Relaxed structures: amorphous C51B49 at 2.808 g/cm³

A learned potential made each cell by melting and quenching, and DFT then relaxed it at 0 K.

A cell of the glass, at a fixed density (B48C50), relaxed in r2SCAN+rVV10:
98
Lattice="8.7153 0 0 0 8.7153 0 0 0 8.7153" pbc="T T T"
C 2.433 0.553 0.129
C 0.263 1.897 0.085
C 0.222 4.476 0.074
B 8.079 0.488 0.178
B 5.509 0.657 0.54
B 3.813 1.357 0.57
B 7.326 4.163 0.619
B 3.484 5.134 0.815
B 4.934 7.73 0.896
C 5.034 4.913 0.999
B 1.342 7.034 0.985
C 6.333 7.008 1.14
B 4.566 3.506 1.267
B 1.314 3.96 1.298
C 0.967 2.307 1.39
C 1.723 8.539 1.363
B 2.271 1.368 1.596
B 6.996 2.728 1.596
B 8.568 4.878 1.572
C 7.839 0.314 1.739
C 0.098 6.36 1.777
B 7.629 7.463 1.847
B 6.473 1.19 1.884
B 5.24 6.141 1.908
C 2.481 4.795 1.989
B 0.577 0.738 2.21
C 3.671 1.466 2.298
C 7.499 3.952 2.311
C 2.462 7.568 2.269
B 4.002 7.603 2.383
B 0.299 3.311 2.532
B 1.701 6.127 2.527
C 4.286 2.819 2.654
C 4.46 0.332 2.948
B 3.37 4.09 3.171
C 4.632 6.328 3.347
B 8.277 6.623 3.314
C 5.708 0.874 3.393
B 5.641 2.392 3.395
B 7.936 8.392 3.381
C 7.106 4.31 3.697
C 0.74 0.173 3.771
B 1.906 7.767 3.826
C 1.008 3.072 3.923
C 4.23 5.147 4.003
C 1.126 6.351 4.049
B 1.449 1.558 4.073
C 7.386 5.624 4.169
C 6.711 0.186 4.294
C 6.611 3.17 4.333
B 4.499 7.599 4.255
C 2.127 3.923 4.523
B 2.819 1.572 5.007
B 0.08 5.843 4.992
C 3.069 7.771 4.982
C 5.943 7.789 5.038
B 0.238 0.603 5.247
B 0.331 2.451 5.214
C 3.004 3.063 5.231
B 1.813 5.418 5.217
B 6.394 6.303 5.166
C 4.531 4.846 5.355
C 7.374 1.025 5.525
C 7.208 2.596 5.555
C 3.24 0.34 5.746
C 4.041 3.659 5.953
C 2.723 6.634 5.993
B 1.567 1.172 6.232
B 0.063 3.64 6.344
C 0.422 5.144 6.334
C 5.521 5.503 6.281
C 5.697 8.262 6.456
B 4.433 0.49 6.688
B 0.768 8.432 6.731
C 6.91 0.335 6.9
B 7.103 3.328 6.945
B 1.497 2.819 6.995
B 3.838 6.133 7.03
C 1.918 7.366 7.089
B 4.766 3.316 7.254
C 5.964 4.357 7.283
B 5.486 6.944 7.367
C 8.12 8.271 7.562
B 2.887 3.74 7.725
C 0.384 5.649 7.8
B 1.366 1.201 7.896
B 4.84 1.582 7.863
B 8.614 3.227 7.944
B 7.938 6.757 7.928
B 2.979 8.15 7.895
C 6.436 1.234 8.037
C 2.927 5.348 8.107
C 1.669 6.332 8.196
C 4.243 7.401 8.255
C 6.569 6.385 8.47
B 7.388 2.322 8.637
C 4.028 2.846 8.606
C 6.168 4.948 8.657

A cell of the glass, at a fixed density (B50C52), relaxed in r2SCAN+rVV10:
102
Lattice="8.8322 0 0 0 8.8322 0 0 0 8.8322" pbc="T T T"
B 1.584 4.185 0.13
B 1.967 6.963 0.056
B 3.455 0.052 0.278
B 5.5 5.057 0.323
C 2.449 5.525 0.348
B 4.631 2.341 0.53
C 6.861 8.717 0.489
C 0.116 4.491 0.739
C 1.851 1.53 0.802
C 7.166 2.545 0.854
C 0.841 7.587 0.93
C 2.148 2.963 1.112
B 8.688 6.399 1.072
C 8.376 3.257 1.401
C 4.675 6.963 1.416
C 2.622 0.426 1.555
B 3.814 3.501 1.582
B 3.246 6.109 1.729
B 6.128 1.713 1.751
B 0.606 2.283 1.831
C 5.312 5.596 1.777
C 6.368 0.142 1.867
C 4.69 2.189 2.118
C 1.728 8.116 2.073
C 0.125 5.443 2.221
B 5.128 8.156 2.292
C 4.091 4.849 2.366
C 6.467 5.354 2.551
B 7.616 0.33 2.705
B 3.614 1.071 2.679
B 2.136 3.126 2.746
C 0.018 1.229 2.814
C 2.354 6.91 2.756
B 0.498 8.594 2.774
B 8.234 3.993 2.904
B 1.456 5.691 2.911
B 7.753 6.225 2.956
C 6.67 4.048 3.162
B 5.758 2.773 3.326
C 8.153 7.718 3.298
C 4.282 8.617 3.461
C 1.711 4.362 3.635
C 2.832 2.112 3.69
B 3.235 7.561 3.822
B 4.123 4.942 3.953
C 0.33 3.948 4.236
B 6.536 5.185 4.23
C 0.492 1.219 4.254
C 6.038 1.678 4.507
B 5.094 0.421 4.555
B 1.971 1.307 4.628
B 3.572 3.089 4.65
C 7.928 8.089 4.607
C 2.759 4.48 4.655
C 5.195 5.77 4.758
C 7.758 5.831 4.832
B 0.362 2.645 5.032
B 5.19 2.867 5.069
C 8.472 0.44 5.164
C 0.013 5.036 5.219
C 2.698 7.186 5.206
B 5.643 7.135 5.267
C 7.238 7.112 5.441
B 7.251 1.442 5.527
B 2.873 5.734 5.524
B 1.922 8.222 5.734
C 5.009 8.43 5.885
B 2.308 0.856 6.277
C 4.026 2.734 6.286
C 5.515 3.736 6.292
B 2.684 3.994 6.31
B 0.532 0.094 6.417
B 5.077 5.403 6.396
C 7.873 2.654 6.528
C 0.591 5.135 6.491
B 3.506 8.306 6.549
C 0.545 2.693 6.621
B 6.177 0.063 6.764
C 3.531 5.313 6.818
B 7.51 7.621 6.874
C 1.055 1.426 7.15
B 3.754 1.416 7.057
B 6.821 3.591 7.084
C 1.303 3.92 7.123
B 7.03 1.47 7.242
B 4.224 3.977 7.307
C 0.103 7.769 7.417
B 0.167 6.193 7.478
C 5.821 6.068 7.782
B 3.157 6.091 8.019
C 3.341 7.667 8.056
B 6.346 7.774 8.172
B 5.824 0.629 8.252
C 6.889 5.003 8.265
C 4.332 1.155 8.474
C 1.047 1.078 8.567
C 8.201 5.51 8.72
B 4.732 6.989 8.707
B 0.357 8.547 8.718
B 7.485 1.217 8.799
B 6.321 3.527 8.803
C 4.657 3.782 8.799

A cell of the glass, at a fixed density (B48C50), relaxed in r2SCAN+rVV10:
98
Lattice="8.7153 0 0 0 8.7153 0 0 0 8.7153" pbc="T T T"
B 4.116 1.079 0.337
B 3.891 7.347 0.409
C 2.417 1.274 0.501
C 1.914 5.43 0.485
C 8.632 7.185 0.504
C 6.841 1.96 0.682
B 6.385 0.374 0.76
B 4.505 3.052 0.836
B 4.399 5.535 0.812
B 0.411 5.729 0.791
C 6.701 4.444 0.882
C 1.645 0.125 1.057
C 5.927 5.738 1.072
B 2.885 6.261 1.349
B 8.363 1.905 1.398
C 3.386 2.005 1.385
C 6.006 3.131 1.386
C 8.257 4.562 1.383
B 2.745 7.931 1.745
B 4.372 8.688 1.673
C 0.382 0.562 1.937
C 0.19 3.262 1.935
B 8.369 7.847 1.853
C 5.9 8.345 2.093
B 5.714 6.731 2.294
B 7.75 5.391 2.686
C 3.478 5.653 2.732
B 2.994 2.67 2.764
B 1.492 3.529 2.89
B 2.271 6.783 2.924
B 6.258 3.169 2.997
C 8.042 6.879 2.998
B 8.015 2.96 3.3
B 2.996 4.333 3.293
B 0.726 0.87 3.429
B 3.174 8.335 3.395
C 6.198 0.158 3.509
C 4.768 6.175 3.471
B 6.79 1.663 3.652
C 7.247 4.369 3.694
C 0.763 6.513 3.659
B 4.173 2.881 4.035
B 0.961 4.95 4.034
B 7.05 7.494 4.023
C 2.057 0.469 4.08
B 2.208 1.99 4.179
C 8.331 1.775 4.348
B 4.894 0.169 4.529
B 7.629 0.391 4.471
C 5.832 2.5 4.545
B 5.106 5.016 4.455
B 4.085 7.226 4.531
C 3.795 4.221 4.832
C 6.534 4.67 5.045
C 4.737 1.693 5.096
B 0.547 7.152 5.143
B 2.65 5.14 5.35
C 6.579 7.09 5.421
C 1.119 4.778 5.535
C 2.994 6.584 5.547
B 1.86 0.061 5.555
C 6.561 3.307 5.629
C 7.887 7.955 5.555
C 2.051 2.374 5.689
C 5.309 7.872 5.747
B 8.063 2.528 5.796
B 3.502 2.917 5.763
C 1.771 7.34 6.027
C 6.64 5.75 6.129
B 1.021 3.393 6.193
C 1.9 1.144 6.595
C 4.662 2.224 6.565
B 4.173 6.902 6.611
B 0.519 5.521 6.757
B 7.586 0.034 6.921
C 5.813 3.147 6.95
C 5.345 5.692 7.039
C 7.749 1.57 7.055
B 5.443 8.655 7.088
C 7.724 5.655 7.227
C 4.532 1.118 7.523
B 8.604 3.047 7.479
C 5.068 4.385 7.494
B 3.127 0.522 7.555
B 0.442 0.694 7.55
C 1.836 7.288 7.556
C 1.36 3.326 7.816
C 3.272 7.68 7.755
C 1.527 5.919 7.892
C 6.95 2.473 7.952
B 1.587 1.855 8.062
C 6.479 8.142 8.137
B 7.481 6.883 8.236
B 7.548 4.357 8.27
B 2.416 4.212 8.446
B 5.576 6.654 8.481
C 0.912 8.144 8.522
C 4.046 4.224 8.586

A cell of the glass, at a fixed density (B50C52), relaxed in r2SCAN+rVV10:
102
Lattice="8.8322 0 0 0 8.8322 0 0 0 8.8322" pbc="T T T"
B 0.373 6.85 0.042
B 7.653 5.821 0.128
C 6.727 7.092 0.078
B 8.157 1.658 0.641
B 2.642 1.827 0.604
B 6.011 1.262 0.662
B 6.777 2.926 0.825
C 8.471 3.212 0.773
B 4.202 4.421 0.85
B 5.402 7.29 0.813
B 2.045 4.777 0.925
C 3.355 5.791 0.887
C 1.265 7.695 1
B 4.022 0.877 1.052
B 7.537 4.405 1.209
B 8.599 5.884 1.533
B 2.201 6.641 1.747
C 6.824 0.47 1.809
B 4.808 2.05 1.79
B 6.818 7.729 1.791
B 0.425 2.555 1.937
C 8.28 0.923 1.991
C 1.927 2.224 1.956
C 1.089 5.218 2.026
B 4.699 5.783 2.042
C 4.273 3.414 2.104
B 0.496 8.57 2.072
C 6.66 3.799 2.327
C 5.31 4.376 2.323
C 5.407 7.227 2.34
B 4.165 8.202 2.278
C 7.965 6.931 2.493
B 2.83 3.272 2.628
C 4.442 0.89 2.812
C 2.994 7.246 2.943
B 5.96 0.55 3.09
C 8.474 1.99 3.141
B 2.037 1.484 3.388
C 1.183 4.856 3.355
B 7.26 2.887 3.451
C 3.86 6.155 3.54
B 8.555 7.778 3.585
C 0.941 8.756 3.572
C 2.348 4.104 3.883
B 7.812 6.134 3.894
B 5.243 6.763 3.876
C 3.467 1.115 3.964
B 2.195 8.002 4.014
C 0.663 1.373 4.1
C 3.465 5.006 4.214
C 0.212 5.278 4.25
C 6.329 0.087 4.516
C 6.437 5.759 4.563
C 6.538 2.873 4.81
B 5.926 4.293 4.801
C 5.129 8.073 4.957
B 3.707 8.693 4.965
B 7.654 8.129 5.083
C 4.453 4.487 5.25
B 6.159 1.407 5.3
B 3.583 1.969 5.283
B 2.168 3.621 5.461
C 2.487 7.659 5.531
B 0.214 1.331 5.574
C 0.605 5.358 5.553
B 2.992 6.2 5.71
B 7.334 6.572 5.665
B 5.585 6.781 5.658
C 3.813 3.369 5.936
C 1.936 5.106 6.038
C 8.738 8.756 6.03
C 4.457 5.781 6.159
B 1.206 2.644 6.346
B 7.003 2.552 6.315
B 1.107 7.865 6.387
C 8.557 5.977 6.505
C 3.304 1.096 6.58
B 3.198 8.403 6.729
C 5.944 1.43 6.845
B 4.537 1.985 6.882
B 8.585 2.308 7.046
C 2.087 1.681 7.213
C 7.498 3.617 7.292
C 0.723 6.741 7.402
B 8.153 8.762 7.428
C 3.931 3.25 7.483
B 7.863 5.028 7.478
C 4.344 5.522 7.548
B 1.964 5.557 7.583
C 5.915 0.397 7.996
C 6.903 8.173 8.01
C 3.359 7.79 8.083
C 1.403 0.859 8.2
C 8.755 1.135 8.188
C 2.63 2.925 8.166
B 0.215 3.571 8.194
C 4.8 4.288 8.21
B 6.347 3.84 8.332
C 3.405 6.296 8.288
C 1.682 4.157 8.394
B 2.075 8.464 8.766
B 4.586 8.513 8.784

A cell of the glass, at a fixed density (B48C50), relaxed in r2SCAN+rVV10:
98
Lattice="8.7153 0 0 0 8.7153 0 0 0 8.7153" pbc="T T T"
B 1.082 0.739 0.041
C 6.636 4.304 0.074
C 6.775 1.478 0.263
C 2.44 1.633 0.265
C 3.9 4.299 0.382
B 5.268 7.943 0.506
B 8.091 4.496 0.686
B 5.607 5.437 0.687
C 2.576 7.446 0.83
C 0.149 3.074 0.853
B 5.263 3.678 0.888
B 1.386 6.389 1.043
B 2.244 0.226 1.094
B 6.522 0.289 1.124
B 8.29 6.601 1.093
C 0.689 0.413 1.588
B 2.839 4.164 1.577
B 2.968 1.686 1.772
B 3.575 7.06 1.896
C 1.974 5.31 1.964
C 7.577 5.51 2.009
C 4.779 7.954 2.031
B 0.185 2.029 2.064
C 6.111 5.724 2.204
B 0.049 7.825 2.231
C 5.389 3.183 2.314
C 7.028 8.225 2.4
C 3.292 5.749 2.61
B 1.896 0.715 2.677
B 4.304 2.213 2.689
C 2.82 3.09 2.737
C 5.921 7.173 2.761
B 4.203 0.382 2.992
C 1.647 2.248 2.952
C 8.343 5.092 3.05
C 7.789 1.775 3.19
B 5.628 4.533 3.197
B 1.118 5.463 3.28
C 7.555 0.35 3.39
B 6.334 2.509 3.519
C 0.624 7.068 3.576
C 3.971 5.109 3.691
C 2.767 8.714 3.719
C 5.097 1.376 3.919
B 0.426 2.361 3.96
B 3.035 3.876 4.22
C 5.382 7.176 4.173
B 1.998 7.468 4.193
C 6.511 3.92 4.418
C 7.896 4.587 4.375
C 1.583 4.603 4.538
C 4.678 6.057 4.589
C 8.295 7.1 4.638
C 7.948 8.594 4.747
C 0.402 3.713 4.82
B 5.399 8.584 4.948
B 0.399 0.924 5.036
B 4.179 1.605 5.115
C 7.755 5.94 5.174
B 2.68 0.291 5.262
C 3.381 2.871 5.431
C 6.751 0.339 5.608
C 2.332 6.941 5.594
B 1.988 5.456 5.729
B 5.975 4.22 5.872
C 4.189 0.162 5.978
C 1.461 0.903 6.122
B 4.826 5.507 6.062
B 6.757 1.734 6.289
B 0.386 3.161 6.271
B 4.381 3.655 6.261
B 6.777 5.742 6.364
B 3.519 7.518 6.542
B 2.43 2.183 6.556
C 7.931 2.522 6.948
C 5.633 2.872 6.891
B 1.825 7.444 7.005
B 6.958 8.296 6.97
C 2.136 4.689 7.098
C 0.943 0.014 7.336
C 1.563 3.39 7.261
B 6.923 3.817 7.324
C 4.307 6.344 7.399
B 4.364 0.603 7.464
C 6.659 6.737 7.536
C 8.342 8.132 7.509
B 1.471 5.901 7.724
B 3.498 5.02 7.792
C 3.405 1.749 7.873
B 4.361 2.964 8.105
B 2.962 7.036 8.096
B 5.998 0.328 8.218
C 7.981 6.947 8.28
C 5.415 6.618 8.381
B 8.036 2.188 8.474
B 6.061 2.762 8.495
C 0.255 5.761 8.624
B 1.339 2.803 8.702

A cell of the glass, at a fixed density (B50C52), relaxed in r2SCAN+rVV10:
102
Lattice="8.8322 0 0 0 8.8322 0 0 0 8.8322" pbc="T T T"
B 4.559 0.757 0.035
B 3.35 5.541 0.157
C 2.365 4.336 0.322
B 3.023 2.796 0.353
C 6.292 2.395 0.547
C 4.773 5.47 0.639
B 6.259 0.816 0.735
B 0.481 1.174 0.733
C 5.305 6.879 0.743
B 2.172 7.316 0.799
C 0.654 7.376 0.855
C 2.169 1.558 1.047
C 7.451 3.29 1.018
B 3.15 0.248 1.112
C 1.262 4.721 1.285
C 7.3 8.524 1.286
B 0.37 6.005 1.418
B 6.686 7.131 1.413
C 8.83 8.625 1.413
C 4.759 0.488 1.595
B 8.617 2.404 1.643
B 5.283 2.911 1.678
C 5.126 4.494 1.784
B 6.765 4.401 1.884
B 4.781 7.812 1.954
B 7.647 5.971 2.1
C 0.907 3.785 2.21
C 2.896 7.539 2.174
B 1.531 2.344 2.381
C 4.928 1.612 2.588
C 0.46 0.052 2.852
C 4.297 5.138 2.923
B 4.069 6.692 2.951
C 0.294 1.521 3.14
C 7.625 4.782 3.161
B 1.98 8.524 3.23
B 3.553 1.738 3.262
C 0.218 4.353 3.395
C 2.682 2.939 3.489
B 3.081 4.429 3.509
B 5.702 0.692 3.706
C 7.456 6.169 3.706
B 2.587 6.925 3.772
B 5.263 7.741 3.797
B 6.874 3.59 3.904
B 7.839 2.1 3.98
C 0.847 5.479 3.999
B 8.659 8.076 3.958
B 5.257 5.187 4.168
C 8.763 6.534 4.314
B 2.764 0.755 4.37
C 2.236 5.469 4.377
C 6.169 6.508 4.365
C 6.931 0.924 4.535
B 8.721 3.447 4.731
C 3.925 7.347 4.698
B 4.375 0.177 4.809
B 0.644 1.945 4.787
C 2.278 2.265 4.791
C 5.67 3.863 4.815
B 2.389 8.082 4.907
C 7.918 8.781 5.177
B 4.824 2.652 5.319
C 5.487 1.227 5.395
C 0.062 6.709 5.8
C 0.038 0.907 5.913
C 3.293 2.705 5.881
C 2.73 5.449 5.899
B 4.114 6.386 5.905
B 6.477 6.66 5.913
B 6.637 4.248 6.004
C 8.243 3.984 6.054
C 1.404 7.449 6.085
C 7.715 7.636 6.188
B 1.29 0.058 6.497
B 2.863 4.041 6.519
B 8.474 5.407 6.571
C 2.296 6.536 6.8
B 6.221 1.377 6.969
C 7.841 1.646 7.003
C 5.256 6.502 7.004
B 3.295 1.769 7.116
C 8.326 3.025 7.237
B 6.616 5.464 7.246
C 2.422 0.536 7.383
C 5.726 3.994 7.361
C 8.115 7.982 7.619
B 8.689 0.629 7.737
B 0.922 2.984 7.668
C 2.035 3.905 7.815
B 5.023 5.155 7.911
C 5.755 0.193 7.982
C 5.629 2.63 7.95
C 8.027 5.451 8.073
B 5.249 7.564 8.139
C 2.822 6.767 8.151
B 1.559 1.5 8.32
C 4.203 2.179 8.334
B 3.021 8.323 8.332
B 7.961 3.944 8.523
B 8.614 6.816 8.468
B 7.01 8.323 8.596
